Relaxed structures: Ti3La on amorphous ZrO2

The learned potential PET-MAD made the oxide and the electrode by melting and quenching. DFT then relaxed the atoms toward forces of 0.1 eV/Å.

A periodic stack of oxide and electrode (La14O84Ti40Zr42), relaxed in r2SCAN:
180
Lattice="10.5 0 0 0 10.5 0 0 0 25.2831" pbc="T T T"
Zr 6.165 8.211 0.049
Zr 0.278 10.352 0.046
Zr 5.971 5.053 0.085
Zr 7.663 1.351 0.204
O 10.137 8.261 0.179
Zr 3.645 10.286 0.237
Zr 3.252 3.182 0.578
O 7.145 3.466 0.742
O 9.486 1.924 0.925
O 7.198 9.896 0.935
O 1.449 2.419 0.982
O 9.776 4.62 1.014
O 4.538 1.363 1.347
Zr 9.347 6.607 1.265
O 5.825 6.665 1.377
O 4.671 8.941 1.412
O 2.316 7.529 1.518
O 2.041 10.356 1.502
O 4.289 4.642 1.646
O 10.224 10.182 2.206
O 7.471 1.451 2.401
Zr 8.452 3.498 2.405
Zr 4.038 7.005 2.409
O 8.28 7.951 2.48
Zr 8.238 9.946 2.744
Zr 1.032 1.493 2.763
Zr 1.463 8.763 2.789
O 8.439 5.534 2.924
Zr 5.402 1.067 3.16
O 2.781 2.629 3.23
O 10.154 2.855 3.361
O 2.534 5.654 3.492
O 0.241 7.268 3.537
O 5.676 2.927 3.766
Zr 3.959 4.197 3.809
O 3.222 8.339 3.842
O 6.597 10.061 3.992
O 5.012 6.097 4.116
Zr 8.766 7.03 4.301
O 1.458 10.431 4.265
O 8.003 3.471 4.485
O 4.069 0.716 4.666
O 9.066 9.283 4.742
Zr 1.436 6.12 5.085
Zr 9.905 3.479 5.349
Zr 2.367 2.043 5.373
O 1.446 4.024 5.437
O 9.84 5.678 5.498
Zr 3.349 9.505 5.583
O 4.163 3.367 5.722
Zr 6.462 3.09 5.799
O 7.413 7.363 5.776
O 0.047 1.631 6.001
O 1.456 8.206 6.037
Zr 7.258 9.669 5.987
Zr 5.214 6.763 6.066
O 5.321 8.881 6.122
Zr 0.225 10.005 6.095
O 3.145 6.133 6.268
O 6.78 1.17 6.399
O 2.153 0.327 6.63
O 6.091 4.968 6.635
O 8.553 3.508 6.95
O 8.954 10.065 7.235
La 8.141 5.71 7.625
Ti 2.545 7.483 7.7
La 3.771 4.251 7.912
Ti 4.888 8.896 8.237
La 9.428 1.813 8.327
Ti 2.784 0.631 8.398
La 6.134 0.883 8.917
La 9.323 8.748 9.243
Ti 4.306 6.849 9.934
Ti 1.424 6.622 9.992
Ti 2.743 8.967 9.978
Ti 0.817 0.256 10.396
Ti 6.971 7.215 10.53
La 1.844 3.29 10.566
La 9.752 5.401 11.004
Ti 3.471 0.833 11.178
La 6.271 4.074 11.202
Ti 5.363 9.257 11.311
Ti 8.888 0.123 11.696
Ti 9.314 2.626 12.155
Ti 0.063 8.405 12.172
Ti 2.931 8.995 12.542
La 2.606 6.002 12.69
Ti 5.554 6.942 12.707
Ti 1.044 0.712 12.9
Ti 7.725 8.682 12.944
Ti 8.208 6.043 13.188
La 6.38 1.233 13.259
La 4.139 3.503 13.6
Ti 0.475 3.57 14.007
Ti 3.403 0.617 14.14
Ti 0.248 6.507 14.419
Ti 5.032 8.974 14.546
Ti 9.388 1.304 14.577
Ti 8.239 3.781 14.627
Ti 1.667 9.069 14.764
Ti 5.767 5.269 14.925
Ti 9.596 8.898 15.136
Ti 7.248 7.444 15.321
Ti 3.591 7.098 15.546
Ti 1.571 1.432 15.695
Ti 7.285 10.162 15.907
Ti 8.984 5.67 16.577
La 2.517 4.595 16.702
Ti 10.336 3.146 16.754
La 4.88 1.833 16.895
Ti 0.902 7.48 16.944
Ti 7.772 2.589 17.136
Ti 2.702 9.792 17.213
Ti 10.247 0.112 17.304
Ti 5.55 8.474 17.327
Ti 8.695 8.065 17.937
La 5.838 5.505 18.099
Ti 1.758 1.681 18.377
O 1.67 6.318 18.382
O 8.272 6.022 18.479
O 4.102 9.209 18.577
O 4.202 3.614 18.663
O 0.946 3.549 18.753
O 9.168 9.98 18.878
Zr 7.134 10.446 18.906
O 6.856 8.235 18.985
O 7.745 2.061 19.052
Zr 10.401 5.545 19.189
O 5.343 1.099 19.339
Zr 3.047 7.509 19.378
Zr 9.71 2.389 19.544
O 9.617 7.588 19.825
Zr 6.024 3.005 19.913
Zr 3.644 0.149 20.063
O 4.076 5.908 20.109
O 2.546 1.92 20.228
Zr 2.852 4.012 20.283
Zr 0.17 9.537 20.328
Zr 7.733 6.9 20.393
O 9.359 4.165 20.521
O 6.754 5.064 20.636
O 1.567 8.042 20.67
O 1.36 5.303 20.83
O 9.877 1.117 21.114
O 3.973 8.84 21.213
O 7.109 10.278 21.177
O 4.644 3.714 21.463
O 6.093 7.487 21.556
O 1.795 10.283 21.586
O 7.15 2.476 21.678
O 4.376 0.913 22.012
O 9.524 9.278 22.123
Zr 5.182 5.811 22.161
O 2.208 3.421 22.258
Zr 8.361 4.212 22.344
O 8.545 6.396 22.269
Zr 5.698 9.406 22.315
Zr 8.463 0.703 22.488
Zr 2.231 1.467 22.64
Zr 2.344 8.41 22.6
O 3.232 6.491 22.692
Zr 1.493 5.324 22.916
Zr 5.363 2.473 23.031
O 0.731 7.26 23.16
O 6.563 4.494 23.282
O 10.129 4.613 23.367
Zr 9.149 7.87 23.526
O 7.227 8.737 23.583
O 8.702 2.558 23.724
O 6.503 0.959 23.789
O 0.689 1.461 23.929
O 5.432 6.591 24.12
O 4.642 9.191 24.078
O 3.499 1.592 24.31
O 1.992 9.674 24.255
O 8.997 0.035 24.396
O 4.603 3.816 24.451
O 1.884 4.331 24.731
Zr -0.001 3.244 24.907
O 7.98 6.662 25.153

A periodic stack of oxide and electrode (La14O84Ti40Zr42), relaxed in r2SCAN:
180
Lattice="10.5 0 0 0 10.5 0 0 0 25.0397" pbc="T T T"
O 9.255 4.46 0.046
Zr 4.052 8.521 0.009
Zr 1.905 5.652 0.095
O 0.909 0.947 0.188
Zr 8.138 2.669 0.156
Zr 2.353 2.338 0.567
O 5.103 6.782 0.712
O 8.766 0.779 0.751
O 6.295 1.777 0.787
O 6.849 4.395 0.997
O 6.987 8.999 1.126
O 2.651 7.304 1.171
O 8.349 6.676 1.407
O 2.071 4.166 1.483
O 0.412 6.181 1.584
Zr 5.275 3.493 1.741
O 9.719 9.117 1.677
O 3.94 1.44 1.888
Zr 5.756 0.099 1.98
Zr 10.352 0.715 2.071
O 9.032 2.88 2.14
Zr 9.34 4.967 2.123
O 4.372 9.057 2.216
Zr 0.883 7.921 2.482
O 1.497 1.994 2.599
O 1.483 9.896 2.601
O 4.129 4.865 2.842
Zr 4.307 6.981 2.779
Zr 7.94 8.193 2.821
O 6.354 6.801 3.039
O 6.265 2.551 3.32
O 7.288 10.13 3.312
Zr 2.909 0.566 3.526
Zr 2.137 3.973 3.543
O 0.191 4.377 3.775
O 8.01 4.732 3.842
O 2.357 7.295 3.762
O 9.769 7.662 3.82
O 9.655 1.109 3.946
Zr 8.287 2.654 4.139
O 3.342 2.518 4.326
O 4.88 0.241 4.352
Zr 6.611 5.945 4.921
O 4.661 6.861 4.912
O 7.345 8.047 4.935
O 1.752 0.397 5.227
Zr 5.204 2.425 5.165
Zr 6.729 10.031 5.349
O 2.378 4.903 5.468
O 7.03 1.528 5.558
O 5.773 4.27 5.776
Zr 2.751 6.954 5.763
Zr 9.283 7.838 5.917
Zr 10.341 0.898 6.016
O 9.256 2.745 6.031
O 8.857 9.893 6.002
O 0.678 7.134 6.15
O 8.273 6.059 6.29
La 0.022 4.766 6.371
O 4.255 1.684 6.842
O 2.978 8.676 6.885
Zr 2.739 0.266 7.092
O 6.273 9.655 7.266
La 3.319 3.878 7.555
Ti 8.848 2.528 8.139
La 7.331 4.973 8.373
La 1.134 8.068 8.537
La 4.883 8.17 8.487
La 8.649 9.774 8.596
La 5.772 1.091 8.723
Ti 0.665 1.551 8.964
Ti 0.071 4.039 9.797
Ti 2.046 5.79 9.936
Ti 4.638 5.453 10.244
Ti 9.792 6.933 10.385
Ti 2.994 3.258 10.541
La 2.719 0.289 10.788
Ti 6.063 2.836 10.857
Ti 8.86 1.695 10.954
Ti 7.093 6.925 11.227
Ti 8.003 9.491 11.5
Ti 8.361 4.4 11.556
Ti 4.591 7.975 11.628
Ti 0.203 9.993 11.816
Ti 5.75 0.156 12.069
Ti 1.798 7.591 12.096
Ti 0.748 2.565 12.209
Ti 5.691 4.901 12.502
Ti 2.988 5.075 12.523
Ti 0.226 5.315 12.486
Ti 9.304 7.712 12.928
Ti 7.182 2.528 13.216
Ti 3.51 9.306 13.461
Ti 9.034 0.359 13.61
La 4.013 1.939 13.643
Ti 6.558 8.407 13.615
Ti 7.463 5.507 14.043
Ti 4.407 6.722 14.158
Ti 9.523 3.391 14.332
Ti 0.578 8.952 14.438
Ti 1.267 0.895 14.465
Ti 1.712 3.798 14.671
Ti 1.609 6.58 14.724
Ti 4.951 4.273 15.143
Ti 9.511 6.049 15.244
La 6.191 0.572 15.567
Ti 7.632 3.998 16.346
La 3.514 8.97 16.289
Ti 6.094 6.344 16.371
La 8.433 8.539 16.402
La 9.644 1.473 16.731
Ti 2.979 5.404 16.735
Ti 0.159 4.45 16.953
Ti 0.904 9.849 17.269
La 3.01 2.293 17.352
Ti 0.947 7.155 17.479
O 7.731 0.096 17.72
O 7.283 3.032 18.089
O 5.386 6.557 18.199
O 3.367 4.641 18.515
Zr 5.498 4.468 18.607
O 0.582 3.097 18.677
O 7.881 8.113 18.781
O 4.886 2.346 18.954
Zr 6.702 1.213 19.068
Zr 5.746 8.321 19.132
Zr 8.861 3.621 19.331
O 9.937 5.37 19.327
O 1.581 6.969 19.259
O 0.64 10.253 19.274
Zr 9.144 9.756 19.398
O 5.239 10.337 19.478
Zr 1.577 4.85 19.552
O 9.121 1.55 19.682
O 7.236 4.94 19.937
Zr 2.122 8.847 19.879
Zr 8.459 6.662 20.177
Zr 0.973 1.617 20.307
O 4.024 8.087 20.269
O 2.728 2.775 20.502
O 9.729 8.271 20.716
Zr 4.199 1.293 20.756
O 6.665 2.18 20.837
O 7.618 10.259 20.786
O 6.662 7.66 20.95
O 4.909 5.254 21.114
O 2.423 0.232 21.255
O 2.308 5.469 21.34
O 0.719 3.473 21.581
O 8.594 3.556 21.588
O 1.874 8.014 21.822
O 10.411 0.708 21.867
Zr 6.413 4.069 21.882
Zr 3.85 6.777 21.871
Zr 8.396 1.461 22.013
O 9.307 6.032 21.95
O 5.168 0.237 22.309
O 4.598 2.872 22.258
Zr 6.517 9.128 22.382
Zr 2.735 3.822 22.46
Zr 0.067 7.593 22.502
Zr 9.976 4.288 23.064
O 4.907 8.008 23.201
Zr 1.416 0.106 23.35
O 7.704 0.023 23.399
O 6.883 2.548 23.422
O 6.818 5.277 23.365
O 3.311 5.651 23.626
O 2.904 1.521 23.675
O 9.421 2.36 23.652
O 10.28 9.156 23.731
O 0.493 6.121 23.806
O 7.648 7.944 23.778
Zr 5.127 1.568 23.961
O 1.474 3.735 24.102
O 2.435 9.166 24.183
Zr 8.601 9.432 24.905
O 4.228 3.219 25.036
Zr 6.898 6.344 25.013
O 5.014 10.279 24.999

A periodic stack of oxide and electrode (La14O84Ti40Zr42), relaxed in r2SCAN:
180
Lattice="10.5 0 0 0 10.5 0 0 0 25.2883" pbc="T T T"
O 4.515 2.56 0.059
Zr 8.854 9.086 0.313
Zr 7.002 5.74 0.404
Zr 3.521 7.476 0.368
O 4.824 9.124 0.475
O 2.563 0.487 0.552
O 8.511 2.372 0.721
Zr 9.864 4.049 0.658
O 1.191 2.761 0.832
O 5.097 6.365 0.935
O 1.774 8.313 1.013
O 10.451 0.031 1.147
Zr 6.427 2.335 1.133
O 7.315 7.829 1.136
O 0.884 5.144 1.345
O 9.784 7.858 1.647
O 6.189 4.217 1.683
O 5.215 0.849 1.788
O 7.869 10.281 1.779
O 8.565 5.302 1.876
O 3.347 4.131 1.957
Zr 1.778 10.019 2.147
Zr 6.012 9.488 2.177
Zr 0.931 6.81 2.375
Zr 9.346 1.311 2.452
O 3.158 6.941 2.57
O 9.919 3.283 2.748
Zr 4.832 5.545 2.826
Zr 1.684 3.385 2.914
Zr 8.173 7.157 2.988
O 7.419 2.146 3.118
O 3.604 9.726 3.207
O 1.074 1.215 3.254
Zr 7.647 4.22 3.499
O 5.981 7.88 3.495
O 1.265 8.615 3.75
O 10.077 6.601 3.843
O 1.606 5.071 3.964
O 5.673 4.124 4.107
O 6.078 10.44 4.17
O 3.26 2.65 4.258
O 9.224 0.724 4.364
Zr 3.213 7.884 4.449
Zr 4.097 0.805 4.526
O 7.722 5.946 4.63
O 8.456 8.522 4.662
O 4.196 6.066 4.893
Zr 7.464 1.45 5.237
Zr 10.35 7.983 5.34
Zr 0.534 1.089 5.405
Zr 6.529 8.722 5.42
O 7.983 3.452 5.58
O 2.538 0.383 5.675
O 0.519 3.102 5.694
Zr 4.455 3.845 5.694
O 5.351 1.919 5.841
O 4.425 8.778 5.844
Zr 1.072 5.054 5.943
O 1.883 7.231 5.915
O 0.196 9.738 6.32
O 9.906 6.329 6.52
O 7.117 10.327 6.543
Zr 7.63 5.42 6.58
O 2.848 4.566 6.849
O 6.678 7.41 7.017
O 5.732 4.766 7.068
La 4.21 6.702 7.39
La 9.414 2.85 7.786
La 2.253 9.844 7.821
La 9.111 10.328 8.079
La 5.496 0.845 8.17
La 10.06 6.184 8.936
Ti 7.146 7.686 8.926
La 2.337 3.19 9.053
La 6.474 4.814 9.712
Ti 7.902 0.429 10.647
La 2.437 8.067 10.639
Ti 9.31 8.608 10.645
Ti 5.448 9.371 10.606
Ti 0.313 0.767 10.833
Ti 9.002 3.111 11.169
Ti 3.19 0.423 11.301
La 5.691 2.205 11.642
Ti 0.8 4.565 11.662
Ti 8.826 5.805 11.829
La 3.849 5.17 12.011
Ti 6.817 7.595 12.156
Ti 1.74 2.393 12.778
Ti 8.998 1.203 12.925
Ti 0.621 6.951 12.914
Ti 1.381 9.755 12.907
Ti 6.62 10.233 13.029
Ti 9.212 8.91 13.121
Ti 4.188 9.009 13.273
Ti 6.998 4.647 13.453
Ti 9.7 3.731 13.805
Ti 4.051 1.441 14.091
Ti 1.757 4.538 14.527
Ti 8.925 6.319 14.483
Ti 2.731 7.057 14.643
Ti 0.528 1.199 14.721
Ti 5.351 6.687 14.715
Ti 4.626 3.945 14.888
Ti 7.265 8.454 14.912
Ti 6.879 2.081 15.005
Ti 0.424 8.564 15.161
Ti 8.786 0.127 15.339
Ti 2.621 10.257 15.608
Ti 5.306 10.362 15.785
Ti 6.759 5.037 16.282
Ti 2.429 2.387 16.4
Ti 3.852 5.453 16.886
La 0.558 5.938 17.038
Ti 0.372 0.018 17.206
Ti 5.194 2.467 17.225
La 9.281 3.012 17.154
Ti 5.263 7.932 17.228
Ti 2.768 8.168 17.163
Ti 7.352 0.33 17.424
La 8.334 7.787 17.76
O 7.802 5.184 18.172
O 3.372 2.35 18.253
Zr 3.22 0.287 18.621
O 4.096 8.858 18.705
O 10.152 9.482 18.687
O 1.844 7.305 18.764
O 3.715 5.106 18.885
O 0.244 4.468 19
O 5.848 3.087 19.064
Zr 5.869 5.139 19.142
O 5.9 7.251 19.192
Zr 2.035 3.593 19.314
O 7.654 0.206 19.421
O 8.653 2.714 19.606
Zr 3.675 7.104 19.803
Zr 5.973 9.353 19.818
Zr 9.835 0.897 19.86
Zr 8.989 4.999 20.006
Zr 0.458 8.142 20.053
O 5.112 0.646 20.18
O 2.213 9.944 20.287
Zr 6.783 1.911 20.38
O 0.797 2.214 20.663
O 7.097 5.049 20.855
O 9.657 6.836 21.04
O 2.183 4.462 21.217
O 4.576 8.525 21.212
O 10.152 9.707 21.179
O 4.583 5.84 21.363
O 2.086 7.485 21.443
O 7.12 8.826 21.527
O 8.349 1.092 21.89
O 9.486 4.367 21.944
Zr 2.83 9.414 22.118
O 6.488 2.755 22.21
Zr 0.784 3.404 22.296
Zr 5.946 4.691 22.631
Zr 8.724 9.639 22.554
Zr 2.946 5.895 22.736
Zr 9.765 6.218 23.042
Zr 5.761 8.372 23.042
O 4.506 10.194 23.177
O 0.99 5.352 23.301
O 4.123 4.347 23.408
O 1.561 10.313 23.369
O 3.688 7.749 23.561
Zr 7.962 2.149 23.692
O 2.051 2.534 23.692
O 6.41 6.472 23.652
O 9.664 8.141 23.756
O 10.013 2.805 24.003
O 7.272 9.142 24.088
O 9.285 0.308 24.211
O 6.95 3.928 24.43
Zr 0.783 1.097 24.662
O 6.524 1.154 24.69
O 8.98 5.522 24.735
O 2.803 5.786 24.894
Zr 4.452 0.555 24.986
Zr 2.965 3.762 25.208
